Relaxed structures: amorphous Al50Ta31Y19 oxide

A learned potential made each cell by melting and quenching, and DFT then relaxed it at 0 K.

A cell of the glass, with its volume free (Al18O65Ta11Y7), relaxed in r2SCAN+rVV10:
101
Lattice="10.6679 0 0 0 10.6679 0 0 0 10.6679" pbc="T T T"
O 6.254 8.221 0.116
O 3.743 4.332 0.632
Al 1.099 0.42 0.824
O 2.593 1.512 0.796
Ta 5.784 4.698 0.917
O 8.71 8.873 0.92
O 7.098 0.421 1.123
O 10.559 7.187 1.106
O 6.096 2.924 1.217
O 1.412 4.445 1.174
Al 10.526 5.421 1.224
Al 8.807 0.989 1.305
Y 4.619 1.353 1.613
O 9.158 2.696 1.584
O 7.302 5.539 1.576
O 2.774 6.895 1.616
Ta 6.883 9.102 1.608
Ta 3.39 8.684 1.656
O 10.297 0.254 1.817
O 5.011 9.828 1.775
O 1.908 9.741 1.92
Ta 2.889 5.131 2.431
O 4.882 5.637 2.443
O 9.662 5.008 2.73
Y 10.282 8.841 2.832
O 6.482 7.762 2.873
O 3.487 3.32 3.021
Al 7.959 5.792 3.185
Al 9.275 3.28 3.308
O 8.105 9.769 3.262
O 1.375 5.397 3.493
O 4.013 8.367 3.485
O 4.4 0.903 3.807
O 9.141 7.052 3.8
O 7.779 4.081 4.009
O 8.546 1.775 4.085
Ta 5.155 6.913 4.059
O 3.58 5.814 4.501
O 1.843 1.601 4.56
O 10.461 3.695 4.646
Ta 10.535 5.901 4.633
O 0.764 7.685 4.625
Ta 3.697 2.421 4.67
O 6.773 6.066 4.663
Al 7.011 2.567 4.829
O 10.295 10.338 4.754
Ta 8.38 10.604 4.906
O 5.345 3.293 5.149
O 6.608 0.819 5.214
O 2.566 9.85 5.245
Al 0.989 2.839 5.538
Y 4.734 10.08 5.473
Al 1.133 0.237 5.612
O 5.147 7.867 5.743
O 2.559 3.624 5.845
Al 7.632 5.061 5.88
Al 1.705 8.452 5.885
Al 2.735 5.376 6.058
O 9.264 5.611 6.123
O 7.737 9.229 6.096
O 1.019 5.644 6.294
O 7.524 3.295 6.401
O 4.131 1.429 6.625
O 0.598 1.606 6.693
O 2.769 7.572 6.984
O 0.892 9.593 7.035
O 8.654 0.747 7.153
O 4.088 5.444 7.176
Al 4.49 7.149 7.192
O 6.847 5.521 7.388
Al 8.127 2.332 7.718
Y 5.407 3.81 7.68
Al 8.016 9.818 7.701
O 4.318 9.747 7.96
Y 10.347 5.296 8.252
Y 10.581 0.663 8.535
Ta 3.934 0.956 8.48
O 9.436 3.14 8.524
O 5.534 7.543 8.515
O 6.627 2.15 8.661
O 9.355 9.37 8.693
O 2.215 0.516 8.827
Y 2.087 8.814 8.809
Al 6.853 6.418 8.901
O 6.809 10.038 8.921
O 1.489 4.205 9.005
O 3.778 2.812 9.124
O 0.54 7.215 9.119
O 8.496 6.916 9.326
Al 5.315 9.078 9.447
O 6.039 5.072 9.751
Al 6.87 0.881 9.929
O 5.032 0.56 10.094
Ta 9.813 8.115 10.095
O 8.691 1.304 10.152
O 0.595 9.754 10.26
O 0.524 2.059 10.39
Al 9.588 2.979 10.392
Ta 2.238 3.287 10.381
O 3.696 8.769 10.391
O 9.808 4.725 10.472

A cell of the glass, with its volume free (Al18O65Ta11Y7), relaxed in r2SCAN+rVV10:
101
Lattice="10.8267 0 0 0 10.8267 0 0 0 10.8267" pbc="T T T"
O 9.719 6.492 0.057
O 3.732 7.713 0.082
O 7.966 1.599 0.267
Ta 6.617 2.911 0.282
Ta 8.026 5.832 0.314
O 2.866 10.11 0.646
O 1.511 5.881 0.689
O 9.687 9.791 0.664
O 4.004 4.983 0.778
O 0 1.617 0.87
Y 2.343 1.264 1.259
O 5.268 2.308 1.317
O 6.038 6.368 1.316
O 7.357 4.204 1.492
Al 2.966 8.556 1.479
O 6.606 10.332 1.685
Ta 10.185 0.245 1.944
Ta 2.592 4.775 2
O 8.332 6.28 2.222
Y 10.56 6.667 2.261
O 1.467 8.161 2.338
O 3.035 3.009 2.492
O 0.725 4.556 2.59
Al 6.702 5.463 2.719
O 1.009 10.753 2.712
O 4.177 8.58 2.752
O 4.141 0.803 2.968
Al 7.179 0.292 3.075
Al 4.819 2.511 3.115
O 8.859 0.783 3.153
O 5.473 4.207 3.301
O 3.186 5.961 3.26
O 6.579 1.852 3.755
Ta 4.549 10.044 3.795
Al 1.226 9.102 3.861
O 9.114 3.771 4.086
Al 0.088 4.298 4.255
O 10.36 6.053 4.316
O 10.325 9.076 4.26
O 6.512 9.963 4.264
O 6.625 5.892 4.497
O 2.677 9.979 4.541
Al 8.003 2.55 4.613
O 0.731 2.638 4.872
O 4.098 3.065 4.936
Al 2.627 6.249 4.876
O 1.764 7.732 5.1
Ta 5.395 4.547 5.251
O 1.746 4.785 5.272
Y 8.647 5.567 5.509
Al 2.398 2.894 5.592
O 4.741 10.492 5.736
O 8.987 1.707 5.828
O 4.135 5.98 5.837
Al 9.528 8.934 5.832
O 7.022 3.649 5.875
Al 6.524 10.127 6.08
Al 10.436 2.554 6.246
Al 3.074 10.531 6.208
O 8.361 10.163 6.29
O 2.314 1.241 6.363
O 10.329 4.331 6.431
O 8.521 7.553 6.425
Al 1.558 8.059 6.831
O 6.144 8.671 6.982
Al 1.081 4.824 7.106
O 0.003 8.819 7.059
O 6.567 0.737 7.192
Al 8.355 0.867 7.308
O 2.311 3.527 7.341
O 5.161 4.359 7.347
O 2.794 9.191 7.291
O 2.032 6.397 7.389
O 7.613 5.626 7.722
Al 4.017 5.784 7.659
O 0.159 2.086 7.865
O 8.276 2.661 7.996
Ta 7.229 7.59 7.985
Ta 6.923 3.93 8.22
O 3.777 0.817 8.366
Ta 2.041 1.738 8.444
O 5.175 6.879 8.514
Al 5.496 0.83 8.554
O 0.44 4.974 8.839
O 9.075 0.417 8.907
O 8.365 8.727 8.921
O 1.377 0.06 9.106
Y 10.461 9.493 9.175
O 6.006 2.351 9.273
O 3.328 5.525 9.313
O 1.335 8.017 9.44
Y 3.397 9.552 9.415
O 5.593 10.231 9.556
Y 9.745 2.412 9.749
Ta 1.568 6.172 9.678
O 8.338 4.161 9.989
O 6.025 4.635 9.961
O 2.15 2.484 10.147
O 6.978 7.081 10.069
Ta 4.985 6.276 10.518
Y 7.478 10.16 10.627

A cell of the glass, with its volume free (Al18O65Ta11Y7), relaxed in r2SCAN+rVV10:
101
Lattice="10.6741 0 0 0 10.6741 0 0 0 10.6741" pbc="T T T"
O 10.472 0.28 0.115
O 7.381 6.979 0.226
O 9.59 3.184 0.302
O 2.778 10.381 0.411
O 1.457 4.72 0.46
O 7.79 0.941 0.616
O 6.243 3.745 0.67
Y 8.226 4.895 0.667
Al 3.29 1.287 0.798
Al 5.713 7.47 0.85
Al 9.44 1.574 0.925
Al 0.707 6.319 0.903
O 1.1 8.121 0.893
Al 5.037 4.949 1.122
O 5.075 1.167 1.155
O 3.843 7.984 1.302
Al 0.122 9.562 1.26
O 1.942 2.047 1.602
O 9.195 9.116 1.623
O 6.379 9.151 1.588
Al 2.117 3.793 1.76
O 3.859 4.021 1.982
O 9.945 6 1.955
O 5.571 6.252 2.287
O 1.822 6.41 2.398
O 9.887 1.414 2.613
Ta 2.428 8.385 2.552
Al 7.828 9.1 2.616
O 1.171 9.892 2.668
O 7.966 4.71 2.929
Y 5.33 0.372 3.182
O 3.741 9.59 3.395
O 1.885 3.982 3.514
O 7.736 7.587 3.486
O 7.477 10.57 3.505
Ta 9.132 6.365 3.556
Y 1.332 1.23 3.747
O 3.64 1.821 3.782
Al 3.811 3.634 3.841
Al 8.895 0.826 3.915
O 5.672 3.411 4.029
Al 2.119 5.784 4.036
Al 5.283 6.397 4.028
O 2.472 7.606 4.309
O 3.864 5.416 4.412
Ta 7.335 3.951 4.536
O 10.394 7.419 4.469
O 9.893 10.163 4.544
O 8.219 2.251 4.735
O 9.232 5.106 5.036
O 5.365 7.861 5.024
O 6.621 5.738 5.114
O 2.422 0.362 5.529
O 5.262 0.523 5.462
Al 3.716 1.534 5.616
O 10.52 1.828 5.562
Y 3.472 9.051 5.597
O 1.401 5.361 5.67
O 3.424 3.333 5.756
Ta 10.007 8.867 5.847
Al 6.774 7.386 5.983
O 8.21 8.361 6.085
Al 10.414 5.405 6.308
O 1.264 8.686 6.5
O 7.541 3.673 6.583
Ta 9.231 2.258 6.753
Ta 2.897 4.812 6.927
O 7.636 1 7.034
O 3.142 6.971 6.985
O 10.206 6.937 7.218
O 9.918 10.252 7.192
Ta 5.896 0.363 7.316
O 10.05 3.974 7.255
O 5.409 9.24 7.345
O 4.228 1.425 7.422
O 6.768 6.681 7.646
O 4.685 5.018 7.655
Ta 6.638 4.559 7.979
Ta 1.414 7.538 8.015
O 2.211 3.381 8.051
O 1.552 5.636 8.269
O 9.891 1.768 8.531
Y 4.772 7.216 8.522
O 1.787 0.646 8.604
Al 3.008 1.919 8.556
Ta 0.087 0.023 8.851
O 6.123 3.072 8.881
O 8.073 4.974 9.073
Y 8.687 7.31 9.133
O 0.21 8.749 9.065
O 2.812 8.19 9.187
O 5.88 0.646 9.337
Y 0.231 4.049 9.393
O 8.064 9.466 9.411
O 3.751 2.308 10.078
O 10.225 6.107 10.134
O 5.278 8.801 10.103
Al 5.581 2.313 10.437
O 4.911 6.097 10.445
Al 3.534 8.983 10.556
Ta 6.844 10.164 10.552

A cell of the glass, with its volume free (Al17O62Ta11Y6), relaxed in r2SCAN+rVV10:
96
Lattice="10.5045 0 0 0 10.5045 0 0 0 10.5045" pbc="T T T"
Ta 2.528 1.352 0.079
O 9.487 6.057 0.329
O 6.841 3.371 0.544
O 4.019 4.777 0.693
Ta 7.253 7.151 0.701
O 5.894 8.322 0.894
O 7.391 0.617 1.046
O 1.649 0.1 1.197
O 4.523 1.327 1.261
Al 6.244 1.89 1.353
O 2.159 2.793 1.363
Ta 10.331 7.483 1.379
O 6.331 5.734 1.538
Y 0.148 3.942 1.613
Y 4.096 6.907 1.781
O 1.825 7.786 1.829
Al 3.39 3.899 2.033
Al 7.097 4.266 2.238
O 8.479 7.38 2.25
O 10.282 9.252 2.287
O 8.796 4.484 2.497
Y 8.836 0.5 2.772
O 0.136 6.159 2.801
O 3.774 9.253 2.836
Ta 1.769 9.485 2.752
O 6.769 2.603 2.924
Al 3.952 1.213 2.955
O 2.896 5.274 2.999
O 10.381 2.099 3.072
O 4.154 2.952 3.272
O 2.334 0.836 3.459
O 5.069 7.261 3.773
O 7.066 5.353 3.944
Ta 8.993 5.968 3.888
O 7.052 9.683 3.934
O 5.002 0.647 4.247
Al 1.19 1.952 4.254
Ta 5.085 9.149 4.356
O 1.415 9.043 4.573
Al 2.803 4.937 4.726
O 9.388 10.424 4.774
Y 5.634 2.71 4.904
O 8.858 7.59 4.907
O 1.908 3.4 4.995
Al 5.903 6.238 4.983
O 4.682 4.881 5.321
O 9.443 4.961 5.382
Ta 8.135 9.304 5.492
O 1.272 0.943 5.741
O 2.307 6.243 5.718
O 6.298 8.14 5.732
O 3.789 9.132 5.676
O 7.5 3.019 6.131
Ta 1.92 9.741 6.283
O 6.915 5.792 6.512
Al 8.212 4.583 6.559
O 7.485 0.216 6.695
O 4.308 2.911 6.81
Al 8.286 1.724 7.028
Al 4.744 4.715 7.209
O 4.748 6.612 7.201
Al 2.953 6.688 7.212
O 0.285 9.342 7.228
Y 1.861 2.516 7.257
O 3.065 0.403 7.377
O 9.967 2.019 7.365
O 8.164 8.412 7.57
Ta 6.44 7.398 7.721
O 0.755 4.292 7.828
O 2.518 8.271 7.872
O 3.204 5.112 8.156
O 8.472 4.566 8.324
O 10.188 6.78 8.306
Al 4.839 2.467 8.428
O 5.528 8.911 8.408
Al 4.268 10.149 8.41
O 5.827 3.936 8.509
Ta 9.825 8.641 8.702
O 5.425 0.911 8.827
O 7.878 1.958 8.819
Al 9.817 1.769 9.126
Ta 10.271 5.053 9.115
O 9.436 -0.001 9.249
O 3.366 2.571 9.314
O 6.855 6.57 9.339
O 1.076 1.55 9.441
Al 7.377 3.591 9.376
Y 7.221 10.318 9.545
Al 2.412 8.433 9.67
O 3.235 10 9.848
Al 2.999 5.302 9.901
O 0.689 8.335 10.131
O 9.709 3.291 10.185
O 3.31 7.046 10.156
O 8.571 8.419 10.31
O 1.306 5.093 10.387

A cell of the glass, with its volume free (Al18O65Ta11Y7), relaxed in r2SCAN+rVV10:
101
Lattice="10.901 0 0 0 10.901 0 0 0 10.901" pbc="T T T"
O 9.385 10.508 0.139
Al 1.913 3.001 0.207
O 5.807 4.066 0.278
Ta 7.015 6.966 0.552
O 8.516 8.169 0.567
O 10.567 6.315 0.77
Y 0.962 10.6 0.841
O 3.527 3.591 0.863
O 4.539 1.219 0.95
O 9.339 3.561 1.012
Al 10.791 4.499 1.038
O 3.087 9.977 1.021
O 7.042 2.245 1.558
O 10.774 8.671 1.641
O 0.94 2.964 1.671
Al 9.231 9.594 1.733
Ta 5.32 2.863 1.795
O 7.806 5.789 1.904
O 5.632 7.11 1.896
Ta 3.931 0.069 2.404
O 2.29 6.925 2.354
Ta 0.481 6.987 2.435
O 5.446 9.953 2.395
O 10.207 0.176 2.51
Y 9.033 2.167 2.636
O 2.015 0.68 2.8
O 0.204 5.035 2.773
O 5.55 4.363 2.986
O 8.228 9.453 3.154
Al 1.067 3.565 3.296
Y 4.011 6.001 3.311
O 4.751 1.824 3.421
Al 7.138 5.149 3.385
Y 6.328 8.418 3.682
O 0.037 2.327 4.042
O 8.037 3.738 4.001
O 2.559 4.06 4.008
Ta 0.594 0.442 4.139
O 10.567 7.208 4.086
O 1.371 9.429 4.066
O 7.812 1.121 4.345
O 4.257 7.997 4.312
O 3.909 10.649 4.542
O 6.584 6.344 4.582
Al 8.336 10.347 4.714
Al 4.601 1.264 5.087
Ta 2.885 8.994 5.122
O 9.985 10.623 5.283
O 4.26 5.406 5.509
O 2.073 7.173 5.495
Ta 7.475 2.693 5.556
Al 3.163 3.983 5.635
O 7.098 9.398 5.625
O 1.338 0.595 5.844
Ta 10.877 7.288 5.947
O 3.736 2.411 6.143
O 9.228 8.058 6.061
O 5.959 1.455 6.286
O 6.536 4.157 6.26
Al 5.963 5.862 6.263
O 8.946 2.549 6.557
O 10.536 5.642 6.601
Al 3.077 6.327 6.789
Al 7.786 8.363 6.929
O 3.129 9.219 6.918
Al 0.106 10.704 6.919
O 2.372 4.701 6.989
O 0.501 8.935 6.991
O 7.36 6.629 7.308
O 4.734 6.818 7.433
Al 4.805 2.062 7.6
O 9.711 0.43 7.94
O 1.886 6.971 8.075
Al 9.696 2.367 8.151
O 0.558 2.529 8.193
Y 0.678 4.833 8.43
O 8.104 9.223 8.411
O 1.378 10.767 8.364
Al 8.528 5.869 8.495
Ta 1.801 8.851 8.534
O 3.833 0.973 8.579
O 5.416 3.349 8.633
O 9.217 4.206 8.646
Al 1.991 1.525 8.79
O 9.874 6.829 9.055
Al 4.665 7.399 9.126
O 2.777 3.216 9.33
O 8.54 1.857 9.416
O 3.534 8.761 9.368
Ta 8.427 10.791 9.406
O 6.637 0.154 9.82
O 4.004 5.938 9.84
Ta 4.298 4.144 9.959
O 7.474 5.774 9.997
O 0.638 8.751 10.078
O 5.91 8.011 10.186
Y 4.642 10.495 10.211
Y 7.832 3.572 10.461
O 0.934 4.386 10.546
O 1.697 1.327 10.556
Al 10.171 7.65 10.564

A cell of the glass, with its volume free (Al18O65Ta11Y7), relaxed in r2SCAN+rVV10:
101
Lattice="10.7812 0 0 0 10.7812 0 0 0 10.7812" pbc="T T T"
O 2.627 5.632 0.144
O 6.553 8.087 0.103
Ta 8.633 4.618 0.436
Al 8.487 1.304 0.45
O 8.269 6.48 0.533
O 5.321 10.489 0.501
Y 3.613 1.108 0.619
O 10.219 1.275 0.625
O 1.753 2.558 0.59
O 4.188 3.333 0.576
Ta 3.529 7.261 0.968
O 8.34 10.22 1
O 7.122 4.138 1.299
Y 0.216 10.039 1.509
O 9.902 3.909 1.739
O 2.028 8.151 1.662
O 2.184 0.024 1.767
O 7.682 1.597 1.967
O 4.914 7.809 1.987
Y 2.393 4.034 2.108
Y 7.068 7.363 2.35
O 4.615 1.298 2.606
Al 8.098 0.091 2.85
O 3.085 6.235 2.841
Y 6.114 2.8 2.885
O 10.636 8.217 2.858
O 0.709 5.504 3.138
O 9.81 0.164 3.285
O 4.212 3.998 3.342
O 7.34 9.301 3.307
O 8.568 5.805 3.36
Ta 1.336 7.358 3.412
O 2.281 2.387 3.616
Ta 9.91 4.459 3.595
Y 3.227 0.04 3.682
O 5.994 5.785 3.674
Al 4.245 5.65 4.127
O 10.59 2.784 4.209
O 7.268 0.807 4.448
O 2.498 8.696 4.474
Al 10.459 1.019 4.64
O 7.995 3.615 4.567
Al 7.34 5.304 4.642
O 4.931 9.682 4.754
Al 6.65 9.92 4.832
Ta 3.537 2.902 4.949
O 5.523 2.847 5.202
O 0.95 0.035 5.378
O 3.046 4.752 5.423
O 0.677 7.475 5.382
O 10.394 4.97 5.492
O 4.439 6.817 5.457
O 3.441 1.087 5.582
Al 7.759 2.065 5.607
Al 3.999 8.521 5.639
O 7.937 6.397 5.842
Al 1.227 9.137 5.94
O 9.47 1.674 6.009
Al 10.387 3.271 6.221
O 7.381 9.364 6.257
Al 0.134 6.293 6.545
O 1.325 3.088 6.59
O 6.244 4.892 6.743
O 2.808 9.341 6.941
Al 5.541 3.243 7.037
O 3.778 3.008 7.099
Al 5.195 6.407 7.083
O 7.019 2.211 7.237
Al 2.576 4.425 7.25
O 4.934 8.248 7.239
Y 2.084 1.13 7.298
O 9.121 3.936 7.38
O 0.255 9.114 7.431
Ta 8.155 5.528 7.508
O 1.341 5.701 7.657
O 9.626 6.736 7.731
Al 6.954 8.747 7.758
O 4.038 5.509 8.061
O 6.698 6.983 8.25
Ta 3.96 9.376 8.602
O 0.542 1.676 8.793
O 5.849 9.804 8.761
O 3.355 0.304 9.038
Al 7.28 2.465 8.986
O 5.642 3.321 9.007
Ta 10.241 8.513 8.986
O 8.294 8.951 9.005
O 2.387 4.004 9.132
O 7.682 5.072 9.406
Al 1.239 5.555 9.515
O 7.389 0.921 9.828
Ta 4.188 4.438 9.837
O 0.49 7.144 9.766
O 3.533 8.292 10.037
O 10.654 4.53 10.111
Al 6.799 6.553 10.06
O 8.677 2.868 10.151
O 0.022 9.757 10.167
Ta 0.247 2.603 10.31
Ta 6.852 9.897 10.539
O 5.162 5.944 10.586
